Relaxed surfaces of Cr5B3 (I4/mcm)

Miller indices refer to the conventional cell with roughly a = 5.4 Å, c = 9.9 Å. A slab's termination, or an adsorbate's site, needn't be the most stable one. Unless it was free, the lattice is the bulk crystal's, which may come from another functional.

A (213) slab with CO added as an adsorbate (B48CCr80O), relaxed in RPBE with the first 69 atoms held:
130
Lattice="6.3232 0 0 -1.599 23.982 0 0 0 22.1671" pbc="T T F"
Cr -1.368 23.94 6.042
B 0.603 5.791 6.564
B 4.314 7.882 6.619
B 1.173 8.883 6.615
B 2.944 17.764 6.571
B 0.343 19.859 6.627
B 3.543 20.82 6.616
Cr 2.357 4.595 6.67
Cr 4.699 16.571 6.682
Cr 3.958 0.352 6.774
Cr -0.073 12.362 6.827
B 3.489 22.533 6.781
Cr 1.542 1.72 6.92
Cr 0.088 3.754 6.885
B 1.142 10.573 6.934
Cr 2.433 15.726 6.904
Cr -0.853 21.65 6.929
B 5.645 1.691 6.951
Cr 4.701 5.763 7.026
Cr 3.109 9.65 6.969
Cr 3.889 13.706 6.968
Cr 0.723 17.74 7.038
Cr 2.306 7.1 7.097
Cr 5.514 9.65 7.14
B 1.679 13.696 7.092
Cr 4.666 19.055 7.106
Cr 1.556 21.632 7.119
B 0.38 23.513 7.348
Cr 3.956 3.026 7.365
B 4.356 11.517 7.403
Cr -0.028 15.012 7.406
Cr -0.07 7.492 7.651
Cr 2.283 19.472 7.655
Cr 2.34 11.94 8.189
Cr 4.707 23.941 8.308
B 1.982 3.358 8.392
B 4.312 15.342 8.414
B 4.602 1.312 8.501
B 0.64 13.301 8.534
B 5.152 4.354 8.571
B 1.171 16.343 8.59
Cr 0.793 5.267 8.72
Cr 3.932 7.912 8.718
Cr 1.536 9.239 8.743
Cr 3.133 17.247 8.734
Cr -0.023 19.895 8.73
Cr 3.899 21.226 8.746
Cr 0.004 11.226 8.793
Cr 2.379 23.206 8.778
Cr 2.414 1.193 8.947
Cr 4.75 13.198 8.947
Cr -0.017 2.532 9.006
Cr 3.167 5.196 9.022
Cr -0.809 17.175 9.034
B 5.142 6.117 9.064
B 5.691 9.115 9.134
Cr 2.322 14.541 9.063
B 1.166 18.106 9.079
B 1.732 21.1 9.127
B 1.974 7.071 9.387
Cr 3.976 10.462 9.379
B 4.328 19.073 9.355
Cr 0.014 22.455 9.361
Cr 3.959 2.955 9.809
Cr 0.002 14.949 9.858
Cr -0.015 7.442 10.288
B 1.987 10.833 10.28
Cr 2.348 19.431 10.306
B 4.358 22.813 10.312
B 4.594 8.792 10.534
B 0.63 20.784 10.537
Cr 4.768 0.73 10.641
Cr 1.638 3.357 10.613
B 5.142 11.788 10.603
Cr 0.794 12.709 10.644
B 1.197 23.78 10.585
Cr 5.526 4.695 10.728
Cr 3.978 15.371 10.66
Cr 1.548 16.711 10.719
Cr 3.955 6.686 10.869
Cr 2.426 8.67 10.922
Cr 0.029 9.993 10.949
Cr 3.168 12.638 10.947
Cr -0.02 18.676 10.885
Cr 4.784 20.659 10.918
Cr 2.387 21.994 10.937
Cr 0.831 0.663 10.971
B 2.782 1.557 11.068
B 3.305 4.628 11.108
B 5.133 13.551 11.095
B -0.64 16.59 11.165
B 5.965 2.543 11.286
B 1.979 14.545 11.274
Cr 3.979 17.941 11.357
Cr 1.609 5.977 11.475
Cr 4.031 10.417 12.014
Cr 0.09 22.406 12.003
Cr 3.963 2.957 12.277
B -0.393 6.389 12.277
Cr 0.005 14.878 12.302
B 1.981 18.366 12.318
B 2.256 4.236 12.53
Cr 4.77 8.258 12.53
Cr 0.803 20.243 12.542
Cr 4.041 22.819 12.538
Cr 1.655 10.81 12.569
Cr -0.74 12.145 12.641
Cr 3.229 0.133 12.675
Cr 0.073 4.191 12.692
B 2.815 7.341 12.732
Cr 0.85 8.264 12.698
Cr 2.42 16.18 12.746
B 4.639 16.213 12.715
Cr 3.22 20.217 12.739
Cr 4.028 5.569 12.819
Cr 3.875 14.151 12.783
Cr 1.656 2.145 12.892
Cr 0.004 17.548 12.892
B -1.125 19.345 12.89
B -0.355 10.03 13.048
Cr 1.605 13.311 12.997
B -1.178 21.056 13.045
B 2.021 21.978 13.025
B 1 0.116 13.099
Cr 5.604 1.321 13.097
B 2.787 9.03 13.051
B 3.359 12.115 13.105
Cr 3.729 17.944 13.627
C 3.627 1.831 13.8
O 4.147 0.911 14.556

A (213) slab with CO added as an adsorbate (B48CCr80O), relaxed in RPBE with the first 69 atoms held:
130
Lattice="6.3232 0 0 -1.599 23.982 0 0 0 22.1671" pbc="T T F"
Cr -1.368 23.94 6.042
B 0.603 5.791 6.564
B 4.314 7.882 6.619
B 1.173 8.883 6.615
B 2.944 17.764 6.571
B 0.343 19.859 6.627
B 3.543 20.82 6.616
Cr 2.357 4.595 6.67
Cr 4.699 16.571 6.682
Cr 3.958 0.352 6.774
Cr -0.073 12.362 6.827
B 3.489 22.533 6.781
Cr 1.542 1.72 6.92
Cr 0.088 3.754 6.885
B 1.142 10.573 6.934
Cr 2.433 15.726 6.904
Cr -0.853 21.65 6.929
B 5.645 1.691 6.951
Cr 4.701 5.763 7.026
Cr 3.109 9.65 6.969
Cr 3.889 13.706 6.968
Cr 0.723 17.74 7.038
Cr 2.306 7.1 7.097
Cr 5.514 9.65 7.14
B 1.679 13.696 7.092
Cr 4.666 19.055 7.106
Cr 1.556 21.632 7.119
B 0.38 23.513 7.348
Cr 3.956 3.026 7.365
B 4.356 11.517 7.403
Cr -0.028 15.012 7.406
Cr -0.07 7.492 7.651
Cr 2.283 19.472 7.655
Cr 2.34 11.94 8.189
Cr 4.707 23.941 8.308
B 1.982 3.358 8.392
B 4.312 15.342 8.414
B 4.602 1.312 8.501
B 0.64 13.301 8.534
B 5.152 4.354 8.571
B 1.171 16.343 8.59
Cr 0.793 5.267 8.72
Cr 3.932 7.912 8.718
Cr 1.536 9.239 8.743
Cr 3.133 17.247 8.734
Cr -0.023 19.895 8.73
Cr 3.899 21.226 8.746
Cr 0.004 11.226 8.793
Cr 2.379 23.206 8.778
Cr 2.414 1.193 8.947
Cr 4.75 13.198 8.947
Cr -0.017 2.532 9.006
Cr 3.167 5.196 9.022
Cr -0.809 17.175 9.034
B 5.142 6.117 9.064
B 5.691 9.115 9.134
Cr 2.322 14.541 9.063
B 1.166 18.106 9.079
B 1.732 21.1 9.127
B 1.974 7.071 9.387
Cr 3.976 10.462 9.379
B 4.328 19.073 9.355
Cr 0.014 22.455 9.361
Cr 3.959 2.955 9.809
Cr 0.002 14.949 9.858
Cr -0.015 7.442 10.288
B 1.987 10.833 10.28
Cr 2.348 19.431 10.306
B 4.358 22.813 10.312
B 4.595 8.788 10.533
B 0.629 20.785 10.54
Cr 4.77 0.73 10.632
Cr 1.638 3.363 10.604
B 5.14 11.783 10.597
Cr 0.795 12.696 10.623
B 1.196 23.78 10.588
Cr 5.536 4.706 10.72
Cr 3.976 15.366 10.67
Cr 1.543 16.711 10.718
Cr 0.827 0.659 10.933
Cr 3.957 6.678 10.874
Cr 2.428 8.669 10.924
Cr 0.033 9.993 10.95
Cr -0.027 18.679 10.887
Cr 4.786 20.664 10.919
Cr 2.385 21.992 10.938
Cr 3.176 12.648 10.953
B 2.79 1.561 11.078
B 3.321 4.603 11.133
B 5.149 13.552 11.088
B -0.65 16.594 11.157
B 5.971 2.563 11.254
B 1.968 14.548 11.265
Cr 3.962 17.94 11.361
Cr 1.621 5.965 11.479
Cr 4.043 10.411 12.016
Cr 0.078 22.416 12.01
Cr 3.988 2.893 12.262
B -0.395 6.388 12.266
Cr -0.025 14.886 12.315
B 1.971 18.362 12.311
Cr 4.773 8.255 12.53
Cr 0.808 20.257 12.546
Cr 3.238 0.165 12.629
B 2.282 4.209 12.575
Cr 1.664 10.823 12.561
Cr -0.72 12.141 12.633
Cr 4.017 22.836 12.559
Cr 0.073 4.197 12.7
B 2.822 7.333 12.732
Cr 0.855 8.253 12.697
B 4.631 16.221 12.703
Cr 3.212 20.231 12.742
Cr 1.529 2.179 12.764
Cr 4.034 5.543 12.84
Cr 3.937 14.129 12.792
Cr 2.439 16.166 12.791
Cr -0.027 17.57 12.87
B -1.136 19.365 12.877
Cr 5.585 1.333 12.986
B 2.79 9.024 13.048
B -0.343 10.019 13.045
B 2.018 22.026 13.041
B 1.017 0.14 13.095
B 3.36 12.109 13.088
Cr 1.637 13.347 13.073
B -1.184 21.075 13.05
Cr 3.743 17.978 13.641
C 1.878 14.783 14.265
O 2.081 15.773 14.979

A (102) slab with O added as an adsorbate (B24Cr40O), relaxed in RPBE with the first 32 atoms held:
65
Lattice="5.4656 0 0 0 14.8216 0 0 0 20.7058" pbc="T T F"
B 2.019 3.83 5.867
B 3.446 11.24 5.867
Cr 1.721 1.648 6.05
Cr 3.744 9.059 6.05
Cr 1.045 5.675 6.342
Cr 4.42 13.086 6.342
B 3.367 2.923 6.438
Cr 5.447 3.468 6.387
B 2.728 7.136 6.444
B 2.098 10.334 6.438
Cr 0.018 10.878 6.387
B 2.737 14.547 6.444
Cr 4.442 1.074 6.557
Cr 1.023 8.485 6.557
Cr 3.562 5.059 6.857
Cr 1.904 12.47 6.857
B 0.586 1.833 7.736
Cr 4.527 7.067 7.704
B 4.88 9.244 7.736
Cr 0.939 14.478 7.704
Cr 1.783 3.683 8.045
Cr 3.683 11.093 8.045
Cr 2.726 1.383 8.135
Cr 2.74 8.794 8.135
B 5.446 5.054 8.173
B 0.019 12.465 8.173
Cr 1.779 6.438 8.334
Cr 3.687 13.848 8.334
B 4.809 0.881 8.626
Cr 4.511 3.053 8.609
B 0.656 8.292 8.626
Cr 0.955 10.463 8.609
Cr 3.687 5.068 9.598
B 3.391 7.239 9.579
Cr 1.772 12.478 9.634
B 2.075 14.648 9.602
Cr 0.953 1.673 9.871
Cr 4.516 9.094 9.875
B 2.751 3.069 10.035
B 2.712 10.477 10.033
Cr 5.459 14.157 10.039
Cr 0.008 6.734 10.068
Cr 0.947 4.442 10.158
Cr 4.495 11.864 10.158
Cr 3.679 1.062 10.469
B 2.149 6.288 10.472
Cr 1.801 8.463 10.496
B 3.338 13.705 10.464
Cr 0.84 10.468 11.329
Cr 4.639 3.052 11.35
Cr 3.762 7.053 11.648
B 0.586 12.624 11.61
B 0.022 0.949 11.737
Cr 1.743 14.459 11.733
Cr 2.745 4.645 11.819
B 4.824 5.196 11.762
B 5.464 8.403 11.764
Cr 1.673 2.458 11.868
Cr 3.761 9.856 11.856
Cr 2.722 12.125 11.928
Cr 1.005 6.473 12.152
Cr 4.408 13.897 12.23
B 0.706 4.295 12.341
B 4.802 11.653 12.282
O 2.776 13.627 13.13

A (102) slab with O added as an adsorbate (B24Cr40O), relaxed in RPBE with the first 32 atoms held:
65
Lattice="5.4656 0 0 0 14.8216 0 0 0 20.7058" pbc="T T F"
B 2.019 3.83 5.867
B 3.446 11.24 5.867
Cr 1.721 1.648 6.05
Cr 3.744 9.059 6.05
Cr 1.045 5.675 6.342
Cr 4.42 13.086 6.342
B 3.367 2.923 6.438
Cr 5.447 3.468 6.387
B 2.728 7.136 6.444
B 2.098 10.334 6.438
Cr 0.018 10.878 6.387
B 2.737 14.547 6.444
Cr 4.442 1.074 6.557
Cr 1.023 8.485 6.557
Cr 3.562 5.059 6.857
Cr 1.904 12.47 6.857
B 0.586 1.833 7.736
Cr 4.527 7.067 7.704
B 4.88 9.244 7.736
Cr 0.939 14.478 7.704
Cr 1.783 3.683 8.045
Cr 3.683 11.093 8.045
Cr 2.726 1.383 8.135
Cr 2.74 8.794 8.135
B 5.446 5.054 8.173
B 0.019 12.465 8.173
Cr 1.779 6.438 8.334
Cr 3.687 13.848 8.334
B 4.809 0.881 8.626
Cr 4.511 3.053 8.609
B 0.656 8.292 8.626
Cr 0.955 10.463 8.609
Cr 3.691 5.068 9.581
B 3.379 7.239 9.574
Cr 1.779 12.48 9.592
B 2.074 14.65 9.578
Cr 0.956 1.688 9.882
Cr 4.507 9.103 9.871
B 2.755 3.086 10.043
Cr 0.002 6.736 10.031
B 2.712 10.482 10.032
Cr 5.454 14.144 10.065
Cr 0.962 4.455 10.199
Cr 4.511 11.854 10.158
Cr 3.663 1.068 10.495
B 2.14 6.29 10.514
Cr 1.799 8.465 10.508
B 3.314 13.705 10.47
Cr 0.829 10.482 11.338
Cr 4.617 3.068 11.355
B 4.81 5.207 11.612
Cr 3.797 7.092 11.619
Cr 1.697 14.455 11.647
B 5.445 0.976 11.766
Cr 1.684 2.366 11.829
B 0.025 8.414 11.766
Cr 2.714 12.066 11.816
B 0.632 12.607 11.77
Cr 2.758 4.649 11.876
Cr 3.783 9.846 11.856
Cr 0.945 6.508 12.189
Cr 4.452 13.878 12.153
B 4.75 11.7 12.336
B 0.631 4.261 12.461
O 1.451 4.989 13.362

A (102) slab with CO added as an adsorbate (B24CCr40O), relaxed in RPBE with the first 32 atoms held:
66
Lattice="5.4656 0 0 0 14.8216 0 0 0 20.7058" pbc="T T F"
B 2.019 3.83 5.867
B 3.446 11.24 5.867
Cr 1.721 1.648 6.05
Cr 3.744 9.059 6.05
Cr 1.045 5.675 6.342
Cr 4.42 13.086 6.342
B 3.367 2.923 6.438
Cr 5.447 3.468 6.387
B 2.728 7.136 6.444
B 2.098 10.334 6.438
Cr 0.018 10.878 6.387
B 2.737 14.547 6.444
Cr 4.442 1.074 6.557
Cr 1.023 8.485 6.557
Cr 3.562 5.059 6.857
Cr 1.904 12.47 6.857
B 0.586 1.833 7.736
Cr 4.527 7.067 7.704
B 4.88 9.244 7.736
Cr 0.939 14.478 7.704
Cr 1.783 3.683 8.045
Cr 3.683 11.093 8.045
Cr 2.726 1.383 8.135
Cr 2.74 8.794 8.135
B 5.446 5.054 8.173
B 0.019 12.465 8.173
Cr 1.779 6.438 8.334
Cr 3.687 13.848 8.334
B 4.809 0.881 8.626
Cr 4.511 3.053 8.609
B 0.656 8.292 8.626
Cr 0.955 10.463 8.609
Cr 3.695 5.074 9.608
B 3.386 7.238 9.588
Cr 1.779 12.475 9.6
B 2.076 14.65 9.58
Cr 4.514 9.102 9.83
Cr 0.955 1.685 9.874
B 2.752 3.07 10.033
B 2.725 10.472 10.033
Cr 0.005 6.753 10.079
Cr 5.459 14.146 10.072
Cr 0.944 4.447 10.152
Cr 4.523 11.847 10.169
Cr 3.672 1.061 10.505
B 2.131 6.276 10.467
Cr 1.789 8.457 10.497
B 3.321 13.703 10.469
Cr 4.644 3.067 11.341
Cr 0.839 10.479 11.381
B 5.396 8.429 11.647
B 4.854 5.231 11.729
Cr 3.731 7.102 11.684
Cr 1.709 14.457 11.651
B 0.006 0.988 11.763
Cr 2.751 4.664 11.813
Cr 2.727 12.08 11.811
B 0.638 12.603 11.784
Cr 1.689 2.457 11.864
Cr 3.691 9.811 11.948
Cr 4.461 13.887 12.158
B 0.712 4.305 12.326
Cr 1.101 6.492 12.257
B 4.75 11.674 12.33
C 2.427 8.485 12.579
O 1.927 7.76 13.534

A (102) slab with CO added as an adsorbate (B24CCr40O), relaxed in RPBE with the first 32 atoms held:
66
Lattice="5.4656 0 0 0 14.8216 0 0 0 20.7058" pbc="T T F"
B 2.019 3.83 5.867
B 3.446 11.24 5.867
Cr 1.721 1.648 6.05
Cr 3.744 9.059 6.05
Cr 1.045 5.675 6.342
Cr 4.42 13.086 6.342
B 3.367 2.923 6.438
Cr 5.447 3.468 6.387
B 2.728 7.136 6.444
B 2.098 10.334 6.438
Cr 0.018 10.878 6.387
B 2.737 14.547 6.444
Cr 4.442 1.074 6.557
Cr 1.023 8.485 6.557
Cr 3.562 5.059 6.857
Cr 1.904 12.47 6.857
B 0.586 1.833 7.736
Cr 4.527 7.067 7.704
B 4.88 9.244 7.736
Cr 0.939 14.478 7.704
Cr 1.783 3.683 8.045
Cr 3.683 11.093 8.045
Cr 2.726 1.383 8.135
Cr 2.74 8.794 8.135
B 5.446 5.054 8.173
B 0.019 12.465 8.173
Cr 1.779 6.438 8.334
Cr 3.687 13.848 8.334
B 4.809 0.881 8.626
Cr 4.511 3.053 8.609
B 0.656 8.292 8.626
Cr 0.955 10.463 8.609
Cr 3.687 5.07 9.596
B 3.389 7.241 9.58
Cr 1.767 12.493 9.618
B 2.079 14.652 9.593
Cr 0.961 1.67 9.87
Cr 4.512 9.096 9.87
B 2.715 10.484 10.034
B 2.749 3.067 10.05
Cr 0.007 6.741 10.076
Cr 5.445 14.147 10.056
Cr 0.951 4.441 10.161
Cr 4.517 11.858 10.163
Cr 3.687 1.062 10.453
B 2.149 6.289 10.472
Cr 1.796 8.467 10.5
B 3.326 13.707 10.474
Cr 4.651 3.062 11.342
Cr 0.831 10.482 11.34
Cr 3.756 7.053 11.65
B 0.003 0.969 11.688
B 0.636 12.638 11.715
Cr 1.777 14.505 11.732
Cr 2.747 4.639 11.816
B 4.825 5.199 11.771
B 5.465 8.406 11.759
Cr 2.718 12.035 11.821
Cr 1.666 2.436 11.893
Cr 3.786 9.876 11.87
Cr 1.01 6.474 12.154
Cr 4.395 13.879 12.206
B 0.71 4.295 12.343
B 4.775 11.726 12.335
C 2.76 14.716 13.3
O 3.611 14.776 14.162

A (102) slab with CO added as an adsorbate (B24CCr40O), relaxed in RPBE with the first 32 atoms held:
66
Lattice="5.4656 0 0 0 14.8216 0 0 0 20.7058" pbc="T T F"
B 2.019 3.83 5.867
B 3.446 11.24 5.867
Cr 1.721 1.648 6.05
Cr 3.744 9.059 6.05
Cr 1.045 5.675 6.342
Cr 4.42 13.086 6.342
B 3.367 2.923 6.438
Cr 5.447 3.468 6.387
B 2.728 7.136 6.444
B 2.098 10.334 6.438
Cr 0.018 10.878 6.387
B 2.737 14.547 6.444
Cr 4.442 1.074 6.557
Cr 1.023 8.485 6.557
Cr 3.562 5.059 6.857
Cr 1.904 12.47 6.857
B 0.586 1.833 7.736
Cr 4.527 7.067 7.704
B 4.88 9.244 7.736
Cr 0.939 14.478 7.704
Cr 1.783 3.683 8.045
Cr 3.683 11.093 8.045
Cr 2.726 1.383 8.135
Cr 2.74 8.794 8.135
B 5.446 5.054 8.173
B 0.019 12.465 8.173
Cr 1.779 6.438 8.334
Cr 3.687 13.848 8.334
B 4.809 0.881 8.626
Cr 4.511 3.053 8.609
B 0.656 8.292 8.626
Cr 0.955 10.463 8.609
Cr 3.7 5.077 9.611
B 3.398 7.241 9.593
Cr 1.779 12.469 9.62
B 2.075 14.651 9.58
Cr 0.954 1.692 9.875
Cr 4.542 9.095 9.85
B 2.751 3.076 10.04
Cr 0.016 6.747 10.064
B 2.726 10.472 10.051
Cr 5.459 14.144 10.073
Cr 0.946 4.457 10.166
Cr 4.538 11.82 10.189
B 2.142 6.273 10.447
Cr 1.788 8.443 10.412
Cr 3.669 1.064 10.505
B 3.326 13.703 10.468
Cr 4.637 3.086 11.353
Cr 0.857 10.443 11.448
B 4.82 5.255 11.737
Cr 3.655 7.134 11.716
B 5.392 8.402 11.702
Cr 1.704 14.472 11.65
B 5.463 1.004 11.76
Cr 2.736 4.679 11.826
Cr 2.744 12.139 11.841
B 0.643 12.596 11.798
Cr 1.669 2.476 11.875
Cr 3.664 9.835 11.967
Cr 1.065 6.579 12.181
Cr 4.469 13.883 12.158
B 0.691 4.337 12.33
B 4.748 11.675 12.349
C 2.159 8.307 12.521
O 2.077 9.487 13.165

A (213) slab with H added as an adsorbate (B48Cr80H), relaxed in r2SCAN with the first 65 atoms held:
129
Lattice="6.2409 0 0 -1.551 23.736 0 0 0 22.0744" pbc="T T F"
Cr -1.325 23.699 6.049
B 0.594 5.729 6.548
B 4.26 7.794 6.605
B 1.159 8.789 6.594
B 2.915 17.581 6.553
B 0.35 19.651 6.609
B 3.511 20.603 6.595
Cr 2.339 4.551 6.67
Cr 4.66 16.403 6.679
Cr 3.896 0.348 6.766
Cr -0.063 12.229 6.809
B 3.456 22.302 6.752
Cr 1.521 1.706 6.912
B 5.561 1.68 6.925
Cr 0.095 3.714 6.889
B 1.131 10.467 6.902
Cr 2.42 15.564 6.903
Cr -0.827 21.426 6.926
Cr 4.641 5.706 7.018
Cr 3.07 9.546 6.968
Cr 3.856 13.574 6.951
Cr 0.727 17.562 7.026
Cr 2.277 7.025 7.086
Cr 5.447 9.546 7.129
B 1.662 13.556 7.063
Cr 4.616 18.858 7.094
Cr 1.55 21.405 7.108
B 0.398 23.27 7.327
Cr 3.894 3.002 7.351
B 4.309 11.398 7.373
Cr -0.027 14.867 7.385
Cr -0.06 7.413 7.643
Cr 2.271 19.272 7.643
Cr 2.313 11.819 8.155
Cr 4.664 23.699 8.272
B 1.946 3.326 8.369
B 4.262 15.19 8.39
B 4.531 1.303 8.469
B 5.074 4.313 8.542
B 0.633 13.168 8.495
B 1.158 16.18 8.555
Cr 0.773 5.212 8.686
Cr 3.873 7.831 8.683
Cr 1.516 9.147 8.704
Cr 3.097 17.071 8.699
Cr -0.017 19.693 8.693
Cr 3.86 21.013 8.708
Cr 2.363 22.969 8.737
Cr 0.006 11.11 8.751
Cr 2.369 1.183 8.909
Cr 4.687 13.065 8.904
Cr -0.031 2.508 8.972
Cr 3.114 5.147 8.992
B 5.066 6.06 9.033
Cr 2.291 14.396 9.02
Cr -0.795 17.006 9
B 1.155 17.927 9.045
B 5.614 9.021 9.098
B 1.72 20.884 9.091
B 1.933 7.003 9.35
Cr 3.924 10.36 9.329
B 4.271 18.883 9.316
Cr 0.027 22.23 9.317
Cr 3.894 2.928 9.766
Cr 0.002 14.799 9.808
Cr -0.027 7.367 10.246
B 1.965 10.729 10.224
Cr 2.318 19.233 10.257
B 4.316 22.579 10.259
B 4.524 8.706 10.477
B 5.068 11.669 10.538
B 0.625 20.579 10.483
B 1.191 23.536 10.53
Cr 4.692 0.721 10.574
Cr 1.605 3.332 10.556
Cr 0.78 12.579 10.576
Cr 3.923 15.215 10.609
Cr 5.45 4.663 10.671
Cr 1.526 16.547 10.666
Cr 3.889 6.617 10.823
Cr -0.02 18.495 10.838
Cr 0.799 0.655 10.876
Cr 2.379 8.583 10.871
Cr 0.023 9.899 10.89
Cr 3.122 12.526 10.899
Cr 4.726 20.449 10.867
Cr 2.363 21.77 10.882
B 2.738 1.547 11.019
B 5.062 13.416 11.028
B 3.263 4.559 11.079
B -0.636 16.428 11.098
B 5.875 2.538 11.185
B 1.935 14.405 11.193
Cr 3.919 17.763 11.3
Cr 1.584 5.909 11.42
Cr 3.961 10.314 11.927
Cr 0.075 22.19 11.932
Cr 3.923 2.861 12.189
B -0.413 6.332 12.203
Cr -0.018 14.727 12.214
B 1.944 18.182 12.242
Cr 4.69 8.187 12.447
Cr 3.171 0.165 12.549
B 2.235 4.171 12.513
Cr 1.623 10.72 12.481
Cr -0.74 12.027 12.55
Cr 0.797 20.056 12.466
Cr 3.97 22.603 12.482
Cr 0.041 4.155 12.623
Cr 0.827 8.186 12.605
B 4.585 16.055 12.63
Cr 3.172 20.032 12.649
Cr 1.476 2.162 12.671
B 2.765 7.264 12.674
Cr 3.842 14.008 12.743
Cr 2.395 16.011 12.688
Cr 3.958 5.502 12.765
Cr -0.001 17.378 12.807
B -1.108 19.16 12.821
Cr 5.477 1.323 12.896
Cr 1.575 13.196 12.927
B 0.982 0.146 13.022
B 2.736 8.944 12.978
B -0.361 9.938 12.967
B 3.307 11.99 13.02
B -1.165 20.859 12.98
B 1.996 21.81 12.967
Cr 3.668 17.764 13.522
H 2.5 14.52 13.82

A (213) slab with H added as an adsorbate (B48Cr80H), relaxed in r2SCAN with the first 65 atoms held:
129
Lattice="6.2409 0 0 -1.551 23.736 0 0 0 22.0744" pbc="T T F"
Cr -1.325 23.699 6.049
B 0.594 5.729 6.548
B 4.26 7.794 6.605
B 1.159 8.789 6.594
B 2.915 17.581 6.553
B 0.35 19.651 6.609
B 3.511 20.603 6.595
Cr 2.339 4.551 6.67
Cr 4.66 16.403 6.679
Cr 3.896 0.348 6.766
Cr -0.063 12.229 6.809
B 3.456 22.302 6.752
Cr 1.521 1.706 6.912
B 5.561 1.68 6.925
Cr 0.095 3.714 6.889
B 1.131 10.467 6.902
Cr 2.42 15.564 6.903
Cr -0.827 21.426 6.926
Cr 4.641 5.706 7.018
Cr 3.07 9.546 6.968
Cr 3.856 13.574 6.951
Cr 0.727 17.562 7.026
Cr 2.277 7.025 7.086
Cr 5.447 9.546 7.129
B 1.662 13.556 7.063
Cr 4.616 18.858 7.094
Cr 1.55 21.405 7.108
B 0.398 23.27 7.327
Cr 3.894 3.002 7.351
B 4.309 11.398 7.373
Cr -0.027 14.867 7.385
Cr -0.06 7.413 7.643
Cr 2.271 19.272 7.643
Cr 2.313 11.819 8.155
Cr 4.664 23.699 8.272
B 1.946 3.326 8.369
B 4.262 15.19 8.39
B 4.531 1.303 8.469
B 5.074 4.313 8.542
B 0.633 13.168 8.495
B 1.158 16.18 8.555
Cr 0.773 5.212 8.686
Cr 3.873 7.831 8.683
Cr 1.516 9.147 8.704
Cr 3.097 17.071 8.699
Cr -0.017 19.693 8.693
Cr 3.86 21.013 8.708
Cr 2.363 22.969 8.737
Cr 0.006 11.11 8.751
Cr 2.369 1.183 8.909
Cr 4.687 13.065 8.904
Cr -0.031 2.508 8.972
Cr 3.114 5.147 8.992
B 5.066 6.06 9.033
Cr 2.291 14.396 9.02
Cr -0.795 17.006 9
B 1.155 17.927 9.045
B 5.614 9.021 9.098
B 1.72 20.884 9.091
B 1.933 7.003 9.35
Cr 3.924 10.36 9.329
B 4.271 18.883 9.316
Cr 0.027 22.23 9.317
Cr 3.894 2.928 9.766
Cr 0.002 14.799 9.808
Cr -0.027 7.368 10.245
B 1.963 10.725 10.223
Cr 2.316 19.233 10.257
B 4.315 22.58 10.259
B 4.524 8.706 10.477
B 5.073 11.668 10.545
B 0.624 20.579 10.484
B 1.191 23.537 10.53
Cr 4.691 0.722 10.574
Cr 1.605 3.332 10.555
Cr 0.786 12.584 10.576
Cr 3.929 15.217 10.6
Cr 5.45 4.662 10.67
Cr 1.524 16.539 10.671
Cr 3.89 6.616 10.823
Cr -0.022 18.493 10.836
Cr 0.799 0.656 10.875
Cr 2.379 8.581 10.87
Cr 0.021 9.903 10.891
Cr 3.127 12.514 10.884
Cr 4.725 20.452 10.866
Cr 2.362 21.77 10.882
B 2.738 1.547 11.019
B 5.06 13.414 11.022
B 3.264 4.559 11.079
B -0.639 16.429 11.103
B 5.875 2.537 11.184
B 1.957 14.395 11.213
Cr 3.919 17.769 11.298
Cr 1.585 5.907 11.418
Cr 3.959 10.312 11.93
Cr 0.075 22.192 11.931
Cr 3.923 2.86 12.189
B -0.412 6.33 12.202
Cr -0.009 14.722 12.231
B 1.945 18.194 12.247
Cr 4.694 8.182 12.446
Cr 3.17 0.167 12.549
B 2.235 4.171 12.512
Cr 1.627 10.701 12.486
Cr 0.795 20.06 12.467
Cr 3.969 22.607 12.481
Cr 0.041 4.154 12.623
Cr 0.828 8.178 12.606
Cr -0.723 12.028 12.561
B 4.573 16.059 12.634
Cr 1.477 2.163 12.672
B 2.768 7.26 12.672
Cr 3.791 14.022 12.694
Cr 2.377 16.018 12.667
Cr 3.171 20.039 12.65
Cr 3.96 5.498 12.765
Cr -0.003 17.39 12.804
B -1.112 19.165 12.823
Cr 5.478 1.325 12.897
Cr 1.578 13.168 12.916
B 0.981 0.147 13.022
B 2.74 8.937 12.98
B -0.36 9.933 12.965
B 3.306 11.995 13.016
B -1.167 20.864 12.979
B 1.994 21.813 12.966
Cr 3.666 17.767 13.524
H -0.165 13.496 13.555
